Relaxed structures from a DFT study of an N vacancy near the interface of SiO2 on GaN(1-100)

They can include metastable forms and reference structures, such as a clean host or a free molecule. Learned potentials proposed many of the starting structures, and made any amorphous part.

A periodic cell (Ga160H8N159O140Si70, charge +2, net moment 1 μB), relaxed in HSE06:
537
Lattice="12.7344 10.3688 0 -12.7344 10.3688 0 -0.7418 0.9081 25.2844" pbc="T T T"
N -1.834 4.723 0.417
N -1.835 15.098 0.431
Ga -1.827 2.737 0.588
N 4.579 4.841 0.646
Ga -1.753 7.975 0.626
Ga 1.407 8.064 0.614
N -1.887 9.93 0.615
N 10.852 9.904 0.645
N -11.261 10.067 0.591
N 1.465 10.051 0.619
Ga -1.779 13.148 0.609
N 4.588 15.234 0.623
Ga -1.809 18.317 0.646
Ga 1.378 18.436 0.596
Ga 1.381 2.826 0.697
N -5.012 4.628 0.708
N 1.401 4.771 0.68
Ga 7.735 8.031 0.683
Ga -4.958 12.983 0.696
Ga 1.416 13.181 0.69
N -5.028 14.945 0.72
N 1.399 15.134 0.669
Ga -8.225 8.064 0.816
Ga 4.56 8.067 0.797
N -8.099 10.029 0.821
N 4.62 10.021 0.815
Ga -8.212 13.3 0.756
Ga 4.593 13.259 0.787
N -5.045 9.942 0.92
N 7.695 10.004 0.884
Ga 7.732 13.069 0.916
Ga -4.993 7.978 0.979
Ga -0.222 0.25 1.499
Ga -0.247 5.445 1.482
Ga -0.194 10.635 1.512
Ga -3.399 15.743 1.546
Ga -0.245 15.817 1.479
N -0.223 2.203 1.577
Ga -3.372 5.327 1.553
Ga 2.964 5.507 1.61
N -3.361 7.306 1.602
N -0.182 7.4 1.593
N -0.208 12.578 1.591
Ga 2.966 15.856 1.596
N -3.4 17.691 1.616
N -0.186 17.768 1.582
Ga -6.571 5.383 1.673
Ga 6.185 5.438 1.656
N -6.606 7.357 1.698
N 2.93 7.437 1.672
N 6.162 7.372 1.683
Ga -3.353 10.599 1.717
Ga 9.343 10.592 1.713
Ga -9.764 10.659 1.696
Ga 2.997 10.666 1.695
N -3.341 12.52 1.665
N 9.403 12.543 1.713
N -9.734 12.611 1.668
N 2.99 12.619 1.683
N 2.907 17.807 1.675
Ga -6.596 10.598 1.839
Ga 6.146 10.649 1.822
N 6.116 12.595 1.819
O -6.626 12.552 1.854
N -0.225 4.798 3.348
N -0.228 15.171 3.349
Ga -0.226 2.833 3.421
N -3.379 4.785 3.42
N 2.975 4.819 3.433
Ga -0.19 8.022 3.433
N -0.208 9.984 3.373
Ga -0.217 13.211 3.429
N -3.385 15.149 3.408
N 2.973 15.192 3.43
Ga -0.208 18.387 3.424
N -0.204 20.352 3.369
Ga -3.363 2.822 3.518
Ga 2.966 2.872 3.505
Ga -9.806 8.031 3.511
Ga -3.358 7.979 3.502
Ga 2.95 8.04 3.506
Ga 6.161 8.013 3.521
Ga 9.348 7.982 3.459
N -3.381 9.934 3.502
N 9.35 9.941 3.513
N -9.765 9.992 3.49
N 2.969 9.995 3.497
Ga -3.371 13.207 3.483
Ga 2.97 13.232 3.506
N -6.581 15.159 3.48
N 6.154 15.176 3.505
Ga -6.594 8 3.575
N -6.582 9.965 3.6
N 6.149 9.962 3.595
Ga 6.151 13.218 3.606
Ga -6.573 13.246 3.655
Ga 1.355 5.439 4.348
Ga -1.788 15.799 4.347
Ga 1.351 15.806 4.346
N -1.772 2.189 4.405
N 1.365 2.214 4.367
Ga -4.961 5.418 4.4
Ga -1.78 5.418 4.357
Ga 4.548 5.454 4.405
N -8.204 7.394 4.427
N -4.967 7.375 4.408
N -1.767 7.373 4.386
N 1.363 7.39 4.409
N 4.546 7.393 4.419
N 7.762 7.371 4.412
Ga -11.387 10.625 4.375
Ga -1.764 10.606 4.383
Ga 1.36 10.63 4.377
Ga 10.96 10.598 4.379
N -8.186 12.575 4.43
N -4.958 12.554 4.413
N -1.789 12.56 4.385
N 1.36 12.585 4.379
N 7.777 12.564 4.441
Ga -4.958 15.801 4.389
Ga 4.541 15.809 4.412
N -1.782 17.747 4.379
N 1.351 17.759 4.41
Ga -8.205 10.621 4.467
Ga -4.952 10.598 4.459
Ga 4.544 10.624 4.459
Ga 7.77 10.602 4.45
N 4.539 12.58 4.454
Ga -1.793 2.831 6.239
Ga 1.364 2.84 6.219
N -4.969 4.791 6.23
N -1.794 4.789 6.198
N 1.367 4.795 6.187
N 4.563 4.796 6.229
Ga -1.772 8.012 6.244
N -11.365 9.979 6.206
N -1.784 9.967 6.212
N 1.369 9.979 6.208
N 10.952 9.967 6.214
Ga -1.797 13.205 6.227
Ga 1.365 13.21 6.224
N -4.972 15.154 6.218
N -1.799 15.159 6.189
N 1.364 15.166 6.188
N 4.558 15.169 6.239
Ga -1.781 18.382 6.232
Ga -8.195 8.019 6.283
Ga -4.972 8.01 6.271
Ga 1.376 8.024 6.254
Ga 4.55 8.023 6.269
Ga 7.759 8.014 6.258
N -8.187 9.971 6.266
N -4.973 9.963 6.265
N 4.548 9.972 6.268
N 7.76 9.965 6.267
Ga -8.181 13.215 6.275
Ga -4.962 13.204 6.268
Ga 4.554 13.213 6.278
Ga 7.768 13.201 6.273
Ga 1.366 18.391 6.255
N -0.211 2.194 7.146
Ga 2.954 5.436 7.14
N -9.779 12.566 7.133
N -6.568 12.566 7.146
N -0.22 12.564 7.141
N 2.951 12.568 7.143
Ga -0.219 15.798 7.147
Ga 2.948 15.802 7.144
N -3.37 17.743 7.148
Ga -3.374 5.42 7.16
Ga -0.212 5.428 7.152
N -6.585 7.38 7.159
N -3.365 7.375 7.151
N -0.195 7.381 7.197
N 2.956 7.387 7.195
N 6.151 7.378 7.16
Ga -9.789 10.611 7.166
Ga -6.582 10.608 7.164
Ga -3.367 10.606 7.16
Ga -0.204 10.609 7.157
Ga 2.95 10.612 7.164
Ga 6.153 10.609 7.162
Ga 9.364 10.606 7.157
N -3.379 12.561 7.167
N 6.164 12.568 7.159
N 9.358 12.564 7.177
Ga -6.567 15.799 7.152
Ga -3.377 15.793 7.153
Ga 6.165 15.795 7.156
N -0.203 17.751 7.196
N 2.949 17.756 7.198
Ga -0.208 20.975 7.158
Ga -0.222 2.834 8.98
N -3.379 4.784 8.993
N -0.218 4.792 8.985
N 2.957 4.794 8.964
Ga -6.591 8.013 9.01
Ga -3.361 8.014 8.992
Ga 6.145 8.015 9.006
N -9.778 9.97 8.985
N -6.588 9.964 8.975
N -3.381 9.97 8.981
N -0.206 9.964 8.981
N 2.956 9.97 8.985
N 6.146 9.965 8.977
N 9.355 9.971 8.982
Ga -9.772 13.205 8.968
Ga -6.567 13.209 8.99
Ga -3.391 13.202 9.018
Ga -0.226 13.204 8.977
Ga 2.961 13.204 8.973
Ga 6.167 13.208 8.995
Ga 9.344 13.201 9.023
N -6.562 15.16 8.983
N -3.382 15.151 8.987
N -0.223 15.161 8.982
N 2.954 15.162 8.967
N 6.171 15.162 8.987
Ga -3.363 18.384 8.986
N -0.204 20.333 8.983
Ga -0.177 8.016 9.06
Ga 2.958 8.025 9.059
Ga -0.182 18.384 9.057
Ga 2.953 18.392 9.063
N -1.798 2.199 9.933
N 1.372 2.176 9.852
Ga -4.965 5.403 9.937
Ga 4.56 5.439 9.875
Ga 1.373 5.454 9.908
N -4.969 7.357 9.855
N -1.779 7.366 9.946
N 7.766 7.356 9.854
Ga -11.356 10.579 9.936
Ga -8.183 10.591 9.907
Ga -4.996 10.622 9.873
Ga -1.787 10.607 9.907
Ga 1.379 10.579 9.934
Ga 4.552 10.592 9.906
Ga 7.739 10.622 9.872
Ga 10.947 10.606 9.908
N 1.366 12.545 9.853
N -8.165 12.553 9.858
N -4.994 12.578 9.942
N -1.802 12.567 9.93
N 4.567 12.553 9.863
N 7.742 12.579 9.947
Ga -4.964 15.773 9.937
Ga -1.806 15.78 9.949
Ga 1.368 15.821 9.905
Ga 4.558 15.805 9.875
N -1.782 17.734 9.944
Ga -1.802 5.41 9.952
N -8.185 7.388 9.973
N 4.552 7.388 9.973
N 1.402 7.399 10.073
N 1.398 17.766 10.072
Ga 1.377 2.869 11.635
Ga -4.963 8.031 11.645
Ga 7.775 8.031 11.643
Ga 1.373 13.234 11.636
N 1.363 4.832 11.713
N 4.563 4.8 11.673
N -1.787 9.95 11.716
N 10.95 9.95 11.718
N -8.202 9.954 11.72
N -5.015 9.975 11.666
N 4.534 9.956 11.721
N 7.723 9.976 11.665
Ga -8.179 13.211 11.665
Ga 4.556 13.208 11.668
N 1.359 15.196 11.708
N 4.562 15.165 11.672
Ga -1.791 2.845 11.775
N -4.948 4.773 11.792
N -1.826 4.794 11.798
Ga -8.161 8.019 11.846
Ga -1.775 8.002 11.774
Ga 4.578 8.022 11.843
N -11.349 9.928 11.753
N 1.383 9.93 11.753
Ga -5.021 13.199 11.813
Ga -1.795 13.214 11.773
Ga 7.714 13.199 11.816
N -4.945 15.141 11.794
N -1.829 15.162 11.796
Ga -1.777 18.37 11.771
Ga 1.413 8.012 12.018
Ga 1.41 18.377 12.017
N -9.784 12.593 12.509
N 2.948 12.589 12.509
N -0.162 2.142 12.605
N -6.486 7.328 12.604
N 6.252 7.328 12.601
N -3.414 7.419 12.641
Ga -3.41 10.577 12.587
Ga 9.327 10.578 12.586
N -3.397 12.51 12.631
N -0.169 12.512 12.609
N 9.34 12.512 12.633
Ga 6.145 15.74 12.65
Ga 2.982 15.77 12.646
N -3.413 17.786 12.643
Ga -0.213 5.366 12.75
Ga 2.986 5.411 12.654
Ga -6.601 10.541 12.663
Ga -0.204 10.544 12.688
Ga 6.136 10.542 12.662
Ga -9.774 10.613 12.713
Ga 2.961 10.61 12.712
N -6.641 12.503 12.723
N 6.095 12.504 12.727
Ga -6.586 15.741 12.651
Ga -0.214 15.734 12.743
Ga -0.201 20.909 12.691
Ga -3.392 5.439 12.805
Ga -3.389 15.806 12.816
N -0.241 7.322 12.906
N -0.244 17.687 12.9
N 3.104 7.371 13.097
N 3.098 17.726 13.096
H -3.366 12.78 13.614
H 9.371 12.781 13.616
O 2.881 4.443 14.148
O 2.882 14.805 14.143
Si 0.038 2.755 14.238
O -0.191 4.332 14.244
Si 6.376 7.961 14.247
Si -3.52 8.176 14.249
O -6.645 9.529 14.18
O 6.098 9.529 14.177
O -3.578 9.768 14.179
O 9.158 9.771 14.179
H -9.845 10.278 14.194
H 2.885 10.265 14.192
Si 0.037 13.131 14.239
Si -9.843 13.227 14.153
Si 2.89 13.222 14.153
O -0.177 14.71 14.241
O -6.743 14.768 14.175
O 5.981 14.771 14.174
Si -3.518 18.548 14.248
Si -6.365 7.96 14.251
O -0.235 9.616 14.26
Si -6.983 13.201 14.331
Si 5.75 13.203 14.335
O -0.22 19.972 14.26
Si -0.589 8.079 14.513
Si -0.586 18.438 14.509
O -3.278 5.046 14.581
O -3.251 15.404 14.593
O 1.508 2.294 14.772
O -8.469 12.716 14.807
O 1.504 12.659 14.77
O 4.266 12.71 14.807
O -7.529 7.073 14.936
O 5.213 7.073 14.931
Si 3.642 7.491 14.881
O -4.908 7.598 14.881
O 7.831 7.596 14.88
O -2.132 7.753 14.93
Si 3.627 17.831 14.878
O -2.131 18.125 14.93
O -1.076 1.915 15.047
O -1.086 12.321 15.066
O -6.095 12.521 15.461
O 6.644 12.54 15.47
O -9.071 8.896 15.671
O 3.711 8.918 15.691
O 2.848 6.459 15.828
O 0.16 7.402 15.763
O 2.85 16.795 15.839
O 0.15 17.738 15.755
Si -3.381 4.716 16.148
Si -3.362 15.091 16.167
O -4.848 4.167 16.505
O -4.816 14.491 16.492
Si -1.381 2.291 16.583
O -2.378 3.524 16.564
Si -1.346 12.691 16.613
O -2.307 13.957 16.635
Si -5.466 13.078 16.832
Si 7.254 13.111 16.846
O -4.491 11.854 17.145
O -3.097 5.863 17.249
O 8.222 11.887 17.18
O 0.005 2.734 17.268
Si -8.865 9.144 17.273
Si 3.913 9.157 17.3
O 0.069 13.063 17.284
O -3.169 16.265 17.261
Si 0.105 7.589 17.382
O -1.954 11.428 17.411
O 10.756 11.402 17.393
Si 0.08 17.93 17.374
Si 2.794 6.415 17.457
Si 2.77 16.765 17.468
O 0.41 9.159 17.613
O -9.961 10.275 17.649
O 0.382 19.504 17.584
O 2.805 10.279 17.668
O 1.256 6.584 17.923
O 1.23 16.93 17.923
O -9.13 7.695 17.962
O 3.65 7.694 17.961
O -7.469 9.608 17.977
O 5.289 9.632 18.035
O 3.426 5.09 18.126
O -6.404 13.355 18.106
O 6.307 13.394 18.109
O -1.242 7.289 18.197
Si -3.37 11.452 18.187
Si 9.358 11.476 18.204
O 3.4 15.453 18.164
O -1.263 17.629 18.197
Si -11.318 9.972 18.477
Si 1.463 9.967 18.514
Si -2.605 6.541 18.618
Si -2.645 16.92 18.632
Si 0.438 2.499 18.802
O -3.693 10.02 18.777
O 9.023 10.064 18.832
Si 0.454 12.85 18.836
O -11.954 11.319 19.046
O 1.694 3.409 19.085
O -3.796 7.507 19.119
O 0.844 11.315 19.111
O 1.646 13.823 19.186
O -3.799 17.914 19.16
Si 3.11 4.054 19.333
O -3.328 12.589 19.341
O 9.453 12.642 19.325
O 4.158 13.191 19.413
Si 3.105 14.399 19.365
Si -6.963 12.929 19.546
Si 5.744 12.965 19.547
O -8.531 13.258 19.473
Si -7.116 9.838 19.562
Si 5.634 9.888 19.623
O 1.881 8.962 19.69
O 1.82 19.379 19.688
O -0.741 2.957 19.787
Si -4.191 8.898 19.8
O -6.702 11.372 19.808
O 6.069 11.425 19.846
O -0.784 13.289 19.756
O -2.293 5.627 19.946
Si 8.551 8.934 19.86
O -2.352 15.973 19.944
O -5.803 8.979 20.013
O 6.938 9.017 20.082
Si -2.109 2.421 20.43
Si -2.138 12.76 20.423
O -8.419 9.563 20.507
O 4.309 9.644 20.55
O 3.042 4.78 20.77
Si -9.823 8.803 20.832
O -6.271 13.688 20.814
O 6.371 13.823 20.787
O 3.162 15.074 20.826
Si 2.944 8.813 20.876
O -1.836 11.283 20.976
O 10.902 11.31 20.976
O 3.29 17.63 20.954
O 3.457 7.311 21.055
O -4.56 5.346 21.171
O -3.35 9.104 21.192
O 9.432 9.123 21.227
O 5.508 16.259 21.202
Si -2.962 5.095 21.324
Si -2.973 15.44 21.343
O -4.585 15.665 21.259
O -7.266 16.037 21.373
O -2.62 3.523 21.491
O -2.635 13.86 21.49
Si 6.693 15.205 21.545
Si 3.913 16.292 21.52
Si 3.869 5.874 21.577
Si -6.02 15.04 21.642
O -0.734 8.995 21.838
Si -2.074 9.918 21.787
O -0.657 19.396 21.779
Si -2.013 20.305 21.794
O 2.02 9.195 22.143
O -10.646 9.226 22.151
O -2.424 5.781 22.731
O -2.377 16.127 22.724
Si 0.552 9.302 22.811
Si 0.6 19.704 22.782
O -12.387 10.922 23.119
O 3.606 16.193 23.121
O 3.426 5.742 23.151
O 0.24 10.874 23.181
O 6.69 15.161 23.185
O -2.417 10.441 23.283
O 10.545 10.438 23.319
O -5.955 14.869 23.297
O -7.318 11.033 23.844
O 8.216 11.057 23.825
O 2.606 11.269 23.844
O 5.419 11.09 23.879
O -10.074 11.431 23.854
O -4.59 11.537 23.909
O -4.463 6.744 24.021
O -4.47 16.941 23.959
Si -2.852 6.502 24.114
O 5.628 6.725 24.084
Si -2.858 16.838 24.103
O 0.569 18.842 24.145
O -7.041 6.983 24.232
O 0.564 8.434 24.171
Si -5.818 5.936 24.279
H -5.657 9.246 24.319
Si 9.748 11.416 24.282
Si -2.968 11.533 24.287
Si -11.637 11.719 24.263
Si 1.081 11.671 24.275
Si -5.823 16.169 24.275
O -2.639 2.609 24.367
O 0.793 2.911 24.374
Si 4.039 6.601 24.362
O -2.254 7.949 24.367
O -2.509 13.053 24.36
O 0.785 13.233 24.378
Si 4.087 17.048 24.38
O -2.313 18.301 24.369
O -9.246 8.146 24.516
O 3.515 8.088 24.522
H 6.993 8.707 24.457
Si -5.861 10.78 24.471
Si 6.856 11.558 24.524
Si -8.659 11.697 24.519
Si 4.017 11.68 24.487
O 4.059 13.272 24.535
O 6.944 13.134 24.628
O -8.373 13.266 24.634
H 0.691 6.014 24.998
H 0.687 16.375 24.988
